Relaxed structures: In0.375Ga0.625Sb/AlAs0.3125Sb0.6875 on In0.125Al0.875Sb(001)

Each layer is strained to the substrate's lattice, and an alloy is one quasirandom cell.

A superlattice of the two layers (Al24As9Ga15In9Sb39), relaxed in r2SCAN:
96
Lattice="8.7823 0 0 0 8.7823 0 0 0 36.3789" pbc="T T T"
Ga 0.025 4.454 0.628
Ga 4.366 4.535 0.696
In 0 8.744 0.737
Ga 4.389 8.639 0.763
Sb 2.182 4.502 2.208
Sb 6.599 4.501 2.161
Sb 6.488 8.668 2.346
Sb 2.292 8.666 2.351
In 6.542 2.248 3.844
In 2.241 2.236 3.861
Ga 2.206 6.538 3.905
Ga 6.577 6.527 3.884
Sb 8.778 6.57 5.384
Sb 8.778 2.191 5.499
Sb 4.396 6.475 5.454
Sb 4.396 2.303 5.623
In 4.394 8.739 7.148
In -0.001 4.414 7.165
Ga 4.393 4.433 7.159
In 8.78 8.741 7.161
Sb 2.298 4.405 8.776
Sb 6.485 4.405 8.777
Sb 2.201 8.775 8.89
Sb 6.582 8.776 8.89
Ga 2.233 2.239 10.347
Ga 6.551 2.237 10.344
Ga 2.231 6.55 10.34
Ga 6.552 6.552 10.335
Sb 8.779 2.315 11.822
Sb 8.779 6.478 11.778
Sb 4.395 2.206 11.933
Sb 4.395 6.576 11.89
Ga 4.404 4.417 13.448
Ga 8.77 4.427 13.439
In 0.002 8.762 13.384
Ga 4.391 8.756 13.414
Sb 2.198 4.471 14.941
Sb 6.585 4.466 14.994
Sb 2.283 8.701 14.997
Sb 6.501 8.701 14.998
In 2.212 2.21 16.592
In 6.568 2.176 16.636
Ga 2.227 6.572 16.56
Ga 6.558 6.6 16.596
Sb 0.021 6.617 18.069
Sb 4.372 6.593 18.161
Sb 0.019 2.16 18.311
Sb 4.368 2.175 18.353
Al 0.007 4.458 19.643
Al 4.386 4.429 19.738
Al 0.104 8.705 19.768
Al 4.279 8.732 19.819
Sb 2.161 4.43 21.206
Sb 6.623 4.438 21.204
As 2.166 8.726 21.22
Sb 6.608 8.731 21.234
Al 2.088 2.09 22.563
Al 6.714 2.208 22.672
Al 2.176 6.673 22.689
Al 6.601 6.57 22.802
As 0.046 2.194 24.032
Sb 4.365 2.197 24.004
As 4.352 6.578 24.037
As 0.036 6.586 24.06
Al 0.015 8.779 25.326
Al 0.112 4.399 25.387
Al 4.272 4.488 25.446
Al 4.382 8.676 25.389
As 2.179 4.41 26.841
Sb 6.596 4.407 26.855
Sb 2.181 8.773 26.869
Sb 6.605 8.768 26.854
Al 2.193 2.314 28.254
Al 2.178 6.477 28.279
Al 6.586 2.184 28.371
Al 6.603 6.6 28.401
Sb 4.348 2.191 29.847
Sb 0.041 2.198 29.855
Sb 0.043 6.586 29.871
Sb 4.348 6.594 29.863
Al 4.251 0.01 31.434
Al 0.007 4.398 31.37
Al 4.384 4.384 31.359
Al 0.135 8.775 31.411
Sb 6.602 0.003 32.826
Sb 2.2 4.39 32.879
Sb 6.583 4.395 32.867
As 2.175 8.779 32.89
Al 2.105 2.102 34.29
Al 2.199 6.675 34.305
Al 6.692 2.191 34.359
Al 6.578 6.6 34.37
As 0.014 6.536 35.588
As 0.025 2.261 35.687
As 4.374 6.62 35.651
Sb 4.38 2.166 35.753
